Relaxed structures from a DFT study of an O vacancy near the interface of amorphous Al2O3 on amorphous InGaZn4O7

They can include metastable forms and reference structures, such as a clean host or a free molecule. Learned potentials proposed many of the starting structures, and made any amorphous part.

A reaction's end (Al52Ga11H2In11O154Zn44, charge +2), relaxed in r2SCAN:
274
Lattice="11 0 0 0 11 0 0 0 25.5228" pbc="T T T"
O 2.224 0.284 0.079
Zn 0.579 1.289 0.145
Al 3.65 1.333 0.06
O 5.56 3.849 0.141
Zn 3.619 4.324 0.065
Zn 2.447 6.808 0.159
O 8.614 7.753 0.187
Al 10.709 4.579 0.338
Zn 5.123 8.659 0.361
Ga 6.697 0.492 0.474
Zn 10.586 7.906 0.463
In 7.604 5.837 0.632
O 7.038 9.723 0.575
O 3.232 8.761 0.768
Zn 8.693 2.29 1.379
O 6.052 7.21 1.401
O 3.039 5.568 1.456
O 3.984 1.895 1.716
O 10.475 1.537 1.813
O 7.84 3.968 2.03
O 6.938 1.339 2.099
O 10.873 4.474 2.139
In 7.766 8.451 2.119
In 5.815 3.175 2.195
O 0.815 7.624 2.155
Zn 4.505 6.553 2.341
Zn 1.35 5.76 2.501
O 8.704 6.612 2.626
Zn 2.354 8.848 2.562
Zn 10.725 10.888 2.785
Ga 3.056 0.926 3.017
O 9.533 9.384 2.964
Zn 0.372 2.771 3.108
O 1.688 10.638 3.065
O 5.058 4.923 3.244
In 8.954 4.804 3.634
Zn 10.451 7.689 3.589
O 3.797 7.886 3.612
O 6.934 9.547 3.67
Zn 6.343 0.582 3.793
O 2.186 2.419 3.805
O 4.425 10.971 3.788
O 5.5 2.508 4.33
In 3.592 3.845 4.35
O 2.017 5.406 4.402
Zn 5.207 8.998 4.412
Ga 8.65 10.008 4.598
O 10.253 3.33 4.699
O 10.302 0.154 4.813
Zn 5.803 5.77 4.853
O 0.927 8.339 4.929
O 9.983 6.249 5.089
Zn 2.616 7.28 5.061
Zn 1.075 10.312 5.126
O 7.598 4.965 5.305
O 7.663 0.426 5.35
Zn 4.339 0.582 5.641
In 0.431 4.802 5.623
O 6.44 7.335 5.698
O 8.959 8.612 5.75
Zn 9.448 1.556 5.909
O 4.58 4.622 5.994
Ga 8.222 6.823 5.969
O 2.481 0.285 6.114
In 6.452 3.217 6.147
O 5.013 9.758 6.196
In 10.764 8.041 6.696
O 3.356 7.726 6.787
H 1.586 3.669 6.854
Zn 6.625 10.755 6.877
O 5.411 1.443 7.032
O 8.198 2.456 7.125
Zn 1.513 1.369 7.241
O 0.865 6.191 7.287
Zn 5.439 8.126 7.253
Zn 2.958 9.618 7.309
O 0.871 9.561 7.499
O 10.702 1.519 7.647
O 9.037 7.013 7.764
Zn 4.582 5.042 7.862
H 0.484 5.726 8.059
O 6.092 3.916 8.196
Zn 2.668 6.874 8.296
O 6.692 9.523 8.383
Zn 9.626 2.902 8.517
Ga 1.876 3.83 8.543
Zn 4.242 1.212 8.572
O 5.449 6.676 8.592
Zn 6.967 2.267 8.746
Zn 0.014 10.806 8.686
O 2.498 2.13 8.84
O 3.82 10.336 8.923
O 3.069 5.074 9.1
Zn 6.93 5.407 9.174
In 8.296 8.516 9.217
O 0.251 4.255 9.264
O 8.569 4.395 9.35
Zn 9.757 5.823 9.31
O 9.496 10.136 9.681
O 5.673 1.361 9.942
O 2.331 7.73 9.894
O 8.519 2.012 10.06
Zn 5.642 10.227 10.064
O 1.136 10.997 10.287
O 7.483 7.014 10.42
O 10.37 7.247 10.357
Zn 5.441 7.306 10.423
In 2.807 9.624 10.691
Ga 8.533 0.351 10.809
In 2.13 1.684 11.034
Ga 1.048 7.28 11.097
Ga 8.357 3.604 11.157
O 6.532 3.935 11.299
Zn 0.36 4.428 11.338
Zn 3.436 5.098 11.276
O 4.725 8.859 11.263
O 7.201 10.222 11.25
Ga 5.365 2.47 11.377
O 3.658 3.174 11.412
Zn 10.755 10.009 11.473
O 3.494 0.311 11.804
O 9.544 4.933 11.774
Zn 8.869 7.019 11.851
O 1.663 5.757 12.019
O 4.906 6.143 11.96
O 0.65 2.691 12.077
O 1.175 8.839 12.057
O 9.711 0.443 12.195
O 9.371 8.707 12.687
Zn 6.425 5.302 12.797
O 8.407 2.648 12.876
Zn 4.718 7.856 13.014
Zn 7.699 9.623 13.032
O 5.624 1.622 13.097
Ga 10.158 2.004 13.133
Al 4.117 0.519 13.414
O 7.988 6.237 13.593
Zn 10.988 8.596 13.721
Zn 9.659 5.262 13.758
O 2.976 7.526 13.857
Al 1.968 6.067 14.026
Ga 7.078 2.406 14.128
Zn 4.304 3.257 14.118
O 6.343 8.336 14.099
O 3.179 1.67 14.247
Zn 1.557 2.696 14.154
O 2.711 4.424 14.188
O 0.171 6.662 14.17
O 0.238 1.213 14.338
O 6.17 4.07 14.331
O 4.217 9.973 14.332
O 10.493 3.691 14.367
O 7.173 10.682 14.587
O 1.232 9.613 14.84
Al 2.846 8.902 14.944
Al 7.575 7.324 14.976
Al 5.778 9.772 15.268
Al 0.36 0.001 15.532
O 7.804 1.901 15.752
O 9.091 7.801 15.814
O 1.746 5.986 15.927
O 9.7 10.413 15.917
Al 8.122 0.189 15.966
O 4.319 5.698 15.989
Al 0.113 6.723 16.015
Al 10.734 3.764 16.099
Al 2.917 4.466 16.133
Al 5.88 4.783 16.067
O 4.582 3.245 16.156
O 1.475 3.251 16.233
O 6.801 6.382 16.215
O 10.069 5.398 16.547
O 5.318 0.155 16.554
O 3.191 8.389 16.584
O 6.432 8.915 16.689
O 0.881 0.543 17.038
O 7.379 4.152 16.983
Al 9.736 8.97 16.96
Al 4.83 1.783 17.114
O 0.33 8.182 17.059
O 9.839 2.851 17.24
Al 3.544 6.5 17.423
Al 1.606 1.994 17.519
Al 7.952 2.522 17.535
Al 8.545 5.352 17.542
O 7.742 0.053 17.716
Al 6.438 7.464 17.793
Al 1.92 8.639 17.828
O 3.274 1.534 17.93
O 3.047 4.742 17.91
Al 6.095 10.258 17.981
O 6.159 2.333 18.204
O 5.053 6.535 18.429
O 7.8 6.605 18.553
O 2.44 7.194 18.628
O 9.475 9.439 18.655
O 2.216 10.037 18.82
O 1.091 2.942 18.911
O 8.78 1.915 19.117
Al 10.2 3.073 19.108
O 9.185 4.578 19.089
O 5.973 8.819 19.061
Al 8.95 0.152 19.243
Al 3.33 0.339 19.24
O 5.092 0.137 19.319
Al 2.507 4.178 19.462
Al 5.748 3.103 19.72
Al 10.006 8.505 20.048
O 3.943 3.114 20.095
O 6.472 4.694 20.058
O 1.151 5.285 20.073
Al 8.2 5.623 20.15
Al 5.209 5.932 20.087
O 0.734 8.404 20.131
O 10.685 0.252 20.254
Al 2.033 6.953 20.333
Al 1.189 10.137 20.41
O 9.348 6.993 20.458
O 7.757 10.8 20.55
O 3.585 5.588 20.643
Al 5.044 8.651 20.566
O 2.453 0.422 20.783
Al 6.109 0.351 20.855
O 10.553 3.029 20.952
O 3.311 8.345 20.973
O 5.908 2.073 21.146
O 5.863 7.168 21.193
Al 0.592 4.359 21.431
O 9.529 9.183 21.637
Al 10.762 1.422 21.666
O 5.304 9.991 21.658
Al 4.258 2.634 21.842
O 8.392 5.548 22.023
O 2.204 3.761 22.078
O 1.841 6.63 22.145
Al 9.04 7.301 22.181
Al 8.414 10.479 22.22
O 0.97 10.054 22.35
O 9.249 1.12 22.509
Al 3.306 5.342 22.512
Al 2.369 0.307 22.572
Al 2.974 8.086 22.736
O 3.973 1.148 22.773
O 4.729 4.086 22.811
O 6.851 0.326 22.998
O 1.08 1.595 22.958
O 10.816 4.815 22.977
O 7.651 7.927 23.017
Al 5.984 7.231 23.085
O 4.214 6.849 23.176
Al 8.983 4.579 23.329
O 10.437 7.496 23.284
O 7.581 3.383 23.384
Al 10.633 9.313 23.375
Al 5.088 10.572 23.383
Al 7.92 1.664 23.528
O 3.269 9.853 23.504
Al 0.804 6.364 23.647
Al 1.661 3.249 23.785
O 8.984 9.95 23.892
Al 6.069 4.216 23.972
O 2.332 5.106 24.126
O 5.779 8.88 24.087
O 6.537 5.882 24.213
O 1.929 7.879 24.207
Al 7.739 8.88 24.556
O 3.03 2.707 24.769
Al 2.144 9.552 25.028
O 5.077 0.406 25.098
O 0.413 3.147 25.116
O 9.104 4.744 25.114
O 0.319 9.564 25.093
O 8.06 1.48 25.256
O 0.398 6.144 25.445

A reaction's end (Al52Ga11H2In11O154Zn44, charge +2), relaxed in r2SCAN:
274
Lattice="11 0 0 0 11 0 0 0 25.5228" pbc="T T T"
Al 3.632 1.339 0.034
Zn 3.583 4.403 0.034
Zn 0.549 1.287 0.141
O 5.549 3.89 0.129
O 8.55 7.713 0.145
Zn 5.071 8.638 0.336
Al 10.688 4.555 0.352
Zn 2.195 6.958 0.414
Zn 10.494 7.885 0.37
Ga 6.661 0.462 0.487
In 7.554 5.779 0.629
O 7.008 9.698 0.555
O 3.21 8.828 0.825
Zn 8.651 2.241 1.409
O 5.986 7.171 1.369
O 2.951 5.56 1.45
O 3.958 1.836 1.708
O 10.43 1.484 1.793
O 7.809 3.916 2.043
O 6.88 1.271 2.125
In 5.782 3.118 2.147
O 0.888 7.557 2.055
In 7.692 8.399 2.079
O 10.85 4.436 2.153
Zn 4.408 6.566 2.293
Zn 1.341 5.671 2.633
O 8.652 6.562 2.555
Zn 2.332 8.865 2.669
Zn 10.677 10.814 2.757
O 9.474 9.307 2.888
Ga 2.988 0.913 3.014
O 1.619 10.644 3.046
Zn 0.306 2.703 3.103
O 4.945 4.857 3.096
Zn 10.432 7.609 3.404
In 8.979 4.779 3.605
O 6.846 9.459 3.645
O 3.773 7.849 3.657
Zn 6.17 0.526 3.813
O 2.121 2.405 3.782
O 4.276 10.997 3.92
O 5.466 2.532 4.287
In 3.564 3.789 4.333
O 2.049 5.349 4.479
Ga 8.55 9.923 4.525
Zn 5.734 5.696 4.582
Zn 5.246 8.806 4.576
O 10.134 3.205 4.689
O 10.174 0.049 4.751
O 0.887 8.312 4.751
O 10.191 6.087 4.87
Zn 2.564 7.294 5.105
O 7.611 0.406 5.238
O 7.543 5.038 5.208
Zn 0.893 10.245 5.241
O 8.762 8.396 5.585
Zn 9.313 1.561 5.698
In 0.457 4.605 5.696
O 6.004 7.185 5.713
Zn 4.047 0.388 5.806
Ga 7.8 6.823 5.931
O 4.61 4.61 5.974
In 6.321 3.239 6.107
O 5.173 9.847 6.192
O 2.201 0.257 6.392
In 10.603 7.641 6.376
H 1.542 3.346 6.58
Zn 6.617 0.033 6.881
O 3.027 7.85 6.915
O 5.157 1.56 7.098
O 7.937 2.274 7.07
Zn 1.424 1.803 7.237
O 0.331 9.353 7.198
H 3.485 4.356 7.403
O 0.532 5.988 7.38
O 10.554 1.451 7.547
Zn 5.183 5.754 7.51
O 8.562 6.804 7.658
Zn 4.809 8.716 7.666
Zn 2.203 9.604 7.65
O 6.367 4.258 8.149
Zn 2.294 6.577 8.156
Zn 9.379 2.699 8.347
O 3.375 4.828 8.255
Zn 10.604 10.683 8.316
Zn 4.043 0.995 8.623
O 5.64 7.25 8.598
O 6.674 10.054 8.572
Zn 6.689 2.364 8.722
O 3.754 10.073 8.806
In 7.817 8.387 8.87
Zn 7.635 5.455 8.963
O 2.361 2.033 9.071
Zn 10.598 5.593 9.08
O 9.186 4.301 9.355
O 9.282 9.85 9.497
Ga 2.692 3.774 9.645
O 1.114 10.366 9.677
O 2.686 7.298 9.898
O 5.477 1.423 9.957
O 8.384 1.947 9.972
O 1.173 4.699 9.971
Zn 5.798 10.389 10.341
O 7.586 6.917 10.379
O 10.606 7.093 10.353
Zn 5.511 7.115 10.518
Ga 8.666 0.242 10.627
In 2.943 9.331 10.644
In 1.411 1.043 10.839
Zn 10.669 9.245 10.839
Ga 8.513 3.504 11.13
O 3.787 3.553 11.132
Ga 1.318 6.95 11.061
Ga 5.389 2.606 11.349
O 6.717 3.905 11.349
O 4.91 8.872 11.292
O 10.29 0.379 11.553
O 7.282 10.599 11.551
O 3.152 0.213 11.718
Zn 9.025 6.92 11.704
Zn 0.424 4.382 11.752
O 9.552 4.85 11.926
O 1.297 8.656 11.867
O 0.719 2.532 12.106
O 5.127 6.186 12.199
Zn 3.6 5.054 12.351
O 1.735 5.745 12.397
O 9.476 8.707 12.521
O 8.511 2.343 12.82
Ga 10.21 1.649 12.91
Zn 6.678 5.226 12.88
O 5.469 1.661 13.013
Zn 4.853 7.941 13.109
Zn 7.828 9.596 13.067
Al 3.936 0.525 13.26
Zn 0.157 8.685 13.523
O 8.097 6.33 13.657
Zn 9.745 5.394 13.882
O 3.086 7.58 13.936
Ga 7.157 2.172 14.113
O 6.489 8.492 14.118
O 3.065 1.671 14.176
Zn 1.481 2.736 14.158
O 2.925 4.481 14.209
Al 2.001 6.164 14.195
Zn 4.408 3.067 14.275
O 0.25 6.871 14.297
O 4.271 10.06 14.276
O 0.037 1.276 14.419
O 6.304 3.933 14.36
O 10.862 4 14.421
O 7.234 10.899 14.564
O 1.308 9.742 14.714
Al 2.903 9.007 14.95
Al 7.627 7.401 15.031
Al 5.832 9.922 15.254
Al 0.379 0.018 15.531
O 7.906 1.955 15.825
O 9.094 7.847 15.921
O 9.733 10.43 15.946
Al 8.185 0.246 16.039
O 4.386 5.685 16.044
O 1.809 5.987 16.015
Al 5.979 4.802 16.061
Al 0.188 6.834 16.093
O 4.639 3.234 16.216
Al 10.912 3.919 16.165
Al 3.05 4.427 16.194
O 6.774 6.448 16.188
O 1.612 3.252 16.256
O 5.383 0.224 16.558
O 3.224 8.508 16.586
O 10.172 5.515 16.655
O 6.431 8.974 16.663
O 0.962 0.553 17.012
O 7.471 4.246 16.989
Al 9.769 9.02 17.018
O 0.402 8.309 17.069
Al 4.912 1.805 17.219
O 9.951 2.988 17.243
Al 1.671 1.996 17.542
Al 8.054 2.634 17.538
Al 3.573 6.479 17.468
Al 8.646 5.407 17.607
O 7.781 0.012 17.755
Al 6.452 7.497 17.782
Al 1.991 8.712 17.851
O 3.33 1.545 17.968
O 3.111 4.739 17.966
Al 6.127 10.275 17.992
O 6.259 2.402 18.24
O 5.079 6.566 18.45
O 7.819 6.643 18.56
O 2.462 7.23 18.622
O 9.526 9.461 18.705
O 1.151 2.945 18.932
O 2.263 10.083 18.871
O 8.877 1.92 19.053
Al 10.272 3.105 19.117
O 9.203 4.593 19.14
O 5.974 8.842 19.054
O 5.149 0.196 19.317
Al 8.992 0.166 19.267
Al 3.377 0.38 19.303
Al 2.556 4.19 19.528
Al 5.803 3.12 19.77
O 3.993 3.099 20.113
O 6.499 4.719 20.085
O 1.159 5.306 20.066
Al 5.223 5.942 20.097
Al 10.043 8.521 20.091
Al 8.203 5.65 20.182
O 0.769 8.427 20.152
O 10.716 0.272 20.282
Al 2.043 6.977 20.338
Al 1.221 10.163 20.45
O 9.364 7.013 20.479
O 3.595 5.577 20.633
Al 5.053 8.653 20.567
O 7.799 10.824 20.568
O 2.483 0.447 20.831
Al 6.152 0.361 20.887
O 10.569 3.04 20.952
O 3.329 8.336 20.985
O 5.949 2.082 21.186
O 5.882 7.179 21.183
Al 0.596 4.382 21.432
O 5.302 10.006 21.642
Al 10.773 1.443 21.69
O 9.567 9.203 21.669
Al 4.276 2.623 21.862
O 2.211 3.759 22.037
O 8.403 5.561 22.04
O 1.849 6.638 22.145
Al 9.059 7.301 22.208
Al 8.436 10.484 22.244
O 0.983 10.072 22.379
O 9.261 1.132 22.538
Al 3.305 5.334 22.512
Al 2.373 0.319 22.62
O 3.989 1.146 22.802
O 4.729 4.086 22.803
Al 2.992 8.065 22.764
O 6.857 0.313 22.99
O 1.087 1.617 22.967
O 10.812 4.811 22.975
O 7.649 7.957 22.983
Al 5.993 7.224 23.071
O 4.232 6.821 23.155
Al 8.983 4.572 23.34
O 10.46 7.497 23.3
O 7.576 3.379 23.373
Al 10.64 9.319 23.381
Al 5.082 10.56 23.382
Al 7.91 1.663 23.543
O 3.279 9.833 23.504
Al 0.842 6.347 23.669
Al 1.663 3.266 23.784
O 8.985 9.947 23.916
Al 6.066 4.218 23.96
O 2.295 5.084 24.09
O 5.763 8.864 24.071
O 6.559 5.878 24.179
O 1.962 7.849 24.25
Al 7.713 8.877 24.542
O 3.047 2.74 24.764
Al 2.141 9.55 25.033
O 5.057 0.392 25.089
O 0.414 3.143 25.12
O 9.083 4.704 25.125
O 0.314 9.537 25.101
O 8.006 1.475 25.27
O 0.336 6.122 25.427
O 2.195 0.307 25.5

A reaction's end (Al52Ga11H2In11O154Zn44, charge +2), relaxed in r2SCAN:
274
Lattice="11 0 0 0 11 0 0 0 25.5228" pbc="T T T"
O 2.235 0.277 0.122
Al 3.656 1.333 0.069
O 5.553 3.825 0.111
Zn 3.62 4.313 0.071
Zn 2.506 6.786 0.095
Zn 0.601 1.305 0.152
O 8.621 7.766 0.175
Al 10.715 4.585 0.346
Zn 5.133 8.629 0.361
Ga 6.707 0.482 0.461
Zn 10.6 7.901 0.45
In 7.624 5.854 0.617
O 7.037 9.714 0.57
O 3.24 8.745 0.752
Zn 8.721 2.259 1.381
O 6.041 7.192 1.431
O 3.039 5.579 1.452
O 3.989 1.883 1.737
O 10.504 1.546 1.834
O 7.877 3.95 2
O 6.944 1.312 2.094
In 5.873 3.166 2.126
In 7.776 8.452 2.107
O 10.907 4.48 2.154
O 0.81 7.61 2.18
Zn 4.513 6.496 2.391
Zn 1.371 5.763 2.476
Zn 2.369 8.812 2.527
O 8.694 6.591 2.572
Zn 10.718 10.866 2.747
Ga 3.03 0.846 2.973
O 9.53 9.376 2.978
O 1.668 10.581 3.049
Zn 0.358 2.791 3.167
O 4.982 4.799 3.224
In 8.931 4.809 3.628
Zn 10.435 7.683 3.581
O 3.795 7.873 3.627
O 6.957 9.561 3.653
Zn 6.306 0.536 3.788
O 2.17 2.331 3.824
O 4.393 10.989 3.832
O 5.671 2.497 4.315
In 3.782 3.452 4.371
Zn 5.342 8.817 4.448
O 1.883 5.543 4.581
Ga 8.645 10.043 4.606
O 10.248 3.385 4.737
O 10.285 0.184 4.78
Zn 5.675 5.612 4.907
O 0.825 8.395 4.95
H 2.721 5.351 5.12
O 9.861 6.301 5.066
Zn 2.584 7.583 5.116
Zn 1.023 10.342 5.12
O 7.518 4.895 5.253
O 7.659 0.475 5.353
O 6.314 7.27 5.568
Zn 4.271 0.343 5.734
In 0.264 4.862 5.825
O 8.858 8.664 5.813
O 4.08 4.828 5.885
Ga 8.097 6.859 5.912
Zn 9.54 1.528 5.977
In 6.69 3.015 6.104
O 2.419 0.131 6.205
O 5.166 9.676 6.169
In 10.66 7.99 6.699
O 5.384 1.413 6.947
H 1.525 3.691 6.89
O 3.234 7.768 6.892
Zn 6.681 10.752 6.917
O 8.314 2.387 7.229
Zn 5.339 8.142 7.303
Zn 1.595 1.296 7.382
O 0.505 6.165 7.464
O 0.698 9.482 7.615
Zn 2.699 9.545 7.57
O 10.76 1.476 7.655
O 8.701 6.9 7.733
Zn 4.59 5.064 7.803
O 6.19 4.025 7.926
Zn 2.305 6.767 8.234
Ga 1.872 3.831 8.542
O 5.513 6.668 8.515
O 6.718 9.57 8.451
Zn 4.321 1.208 8.559
Zn 9.739 2.848 8.64
Zn 10.92 10.809 8.749
O 2.591 2.149 8.835
Zn 7.014 2.502 8.848
Zn 7.21 5.625 8.796
O 3.813 10.353 8.937
O 3.067 5.093 9.043
Zn 10.129 5.727 8.987
In 8.324 8.496 9.227
O 8.668 4.47 9.326
O 0.308 3.994 9.441
O 2.296 7.762 9.825
O 9.423 10.169 9.773
O 5.718 1.456 9.906
O 8.556 2.076 10.116
Zn 5.665 10.216 10.094
O 10.344 7.198 10.219
O 1.142 0.017 10.281
O 7.456 7.058 10.431
Zn 5.454 7.232 10.383
In 2.812 9.616 10.727
Ga 8.482 0.421 10.897
In 2.141 1.706 11.021
Ga 1 7.299 11.021
Ga 8.381 3.714 11.145
Zn 3.416 5.115 11.247
O 4.725 8.816 11.219
O 6.548 3.939 11.299
Ga 5.377 2.491 11.389
O 3.663 3.194 11.415
Zn 0.38 4.415 11.426
O 7.094 10.406 11.397
Zn 10.739 10.04 11.488
O 3.514 0.324 11.797
O 9.576 4.98 11.819
Zn 8.902 6.968 11.769
O 4.888 6.136 11.95
O 1.658 5.805 11.997
O 1.145 8.834 12.025
O 9.716 0.463 12.241
O 0.698 2.677 12.16
O 9.366 8.675 12.638
Zn 6.425 5.318 12.775
O 8.416 2.69 12.877
Zn 4.721 7.853 12.986
Zn 7.703 9.588 13.043
O 5.621 1.656 13.113
Ga 10.152 2.032 13.169
Al 4.129 0.538 13.413
O 7.971 6.25 13.594
Zn 10.972 8.587 13.704
Zn 9.634 5.298 13.798
O 2.98 7.548 13.847
Al 1.977 6.089 14.014
Ga 7.091 2.443 14.122
Zn 1.566 2.696 14.149
Zn 4.305 3.273 14.1
O 6.321 8.331 14.103
O 2.712 4.444 14.184
O 0.183 6.673 14.193
O 3.185 1.676 14.256
O 6.17 4.094 14.329
O 4.215 9.99 14.324
O 0.204 1.258 14.41
O 10.484 3.728 14.377
O 7.18 10.66 14.602
O 1.219 9.625 14.816
Al 2.841 8.924 14.931
Al 7.559 7.326 14.973
Al 5.769 9.772 15.263
Al 0.357 0.002 15.545
O 7.797 1.904 15.751
O 9.064 7.82 15.814
O 1.779 6.008 15.941
O 9.701 10.422 15.936
Al 8.12 0.193 15.965
O 4.331 5.711 15.989
Al 0.144 6.723 16.031
O 4.581 3.257 16.149
Al 10.737 3.771 16.101
Al 2.93 4.47 16.124
Al 5.885 4.791 16.061
O 1.479 3.263 16.234
O 6.818 6.382 16.233
O 5.311 0.163 16.552
O 10.081 5.413 16.564
O 3.183 8.414 16.574
O 6.392 8.911 16.695
O 7.382 4.156 16.982
Al 9.727 8.971 16.96
O 0.904 0.526 17.05
Al 4.829 1.793 17.102
O 0.327 8.193 17.06
O 9.844 2.854 17.24
Al 3.532 6.51 17.408
Al 1.606 1.997 17.509
Al 7.953 2.529 17.529
Al 8.536 5.37 17.533
O 7.734 0.048 17.717
Al 6.432 7.47 17.799
Al 1.92 8.655 17.819
O 3.275 1.548 17.93
O 3.055 4.748 17.906
Al 6.084 10.258 17.973
O 6.156 2.338 18.202
O 5.039 6.554 18.432
O 7.792 6.611 18.568
O 2.433 7.206 18.621
O 9.472 9.438 18.659
O 2.22 10.039 18.831
O 1.091 2.942 18.907
O 8.78 1.915 19.112
Al 10.197 3.077 19.101
O 9.18 4.581 19.085
O 5.985 8.829 19.074
Al 8.941 0.151 19.234
Al 3.324 0.351 19.236
O 5.083 0.138 19.315
Al 2.502 4.174 19.445
Al 5.743 3.109 19.715
Al 10.007 8.506 20.048
O 3.937 3.122 20.096
O 6.465 4.699 20.061
O 1.157 5.285 20.068
Al 8.199 5.625 20.147
Al 5.205 5.941 20.083
O 0.734 8.406 20.142
O 10.685 0.252 20.257
Al 2.035 6.956 20.326
Al 1.19 10.141 20.409
O 9.355 6.991 20.462
O 3.585 5.599 20.648
Al 5.044 8.659 20.567
O 7.755 10.809 20.552
O 2.45 0.434 20.784
Al 6.103 0.353 20.835
O 10.554 3.034 20.951
O 3.311 8.354 20.975
O 5.902 2.074 21.143
O 5.855 7.173 21.2
Al 0.598 4.361 21.425
O 9.527 9.184 21.639
Al 10.762 1.425 21.661
O 5.303 10.002 21.66
Al 4.255 2.638 21.837
O 8.39 5.551 22.027
O 2.205 3.764 22.086
O 1.839 6.63 22.145
Al 9.038 7.305 22.18
Al 8.415 10.487 22.217
O 0.973 10.056 22.354
O 9.252 1.125 22.509
Al 3.307 5.348 22.506
Al 2.369 0.313 22.568
Al 2.967 8.095 22.73
O 3.969 1.159 22.781
O 4.728 4.091 22.806
O 6.854 0.327 23.016
O 1.077 1.597 22.965
O 10.825 4.818 22.974
O 7.648 7.929 23.016
Al 5.978 7.239 23.083
O 4.206 6.858 23.189
Al 8.996 4.579 23.323
O 10.431 7.5 23.291
O 7.59 3.386 23.385
Al 10.633 9.319 23.372
Al 5.09 10.582 23.383
Al 7.926 1.666 23.529
O 3.267 9.864 23.51
Al 0.798 6.37 23.642
Al 1.657 3.249 23.784
O 8.987 9.956 23.891
Al 6.075 4.221 23.954
O 2.345 5.112 24.133
O 5.776 8.882 24.087
O 6.527 5.889 24.221
O 1.918 7.89 24.198
Al 7.74 8.886 24.545
O 3.01 2.7 24.789
Al 2.146 9.554 25.027
O 5.08 0.412 25.1
O 0.407 3.152 25.117
O 9.118 4.756 25.107
O 0.321 9.57 25.1
O 8.073 1.477 25.257
O 0.41 6.145 25.448
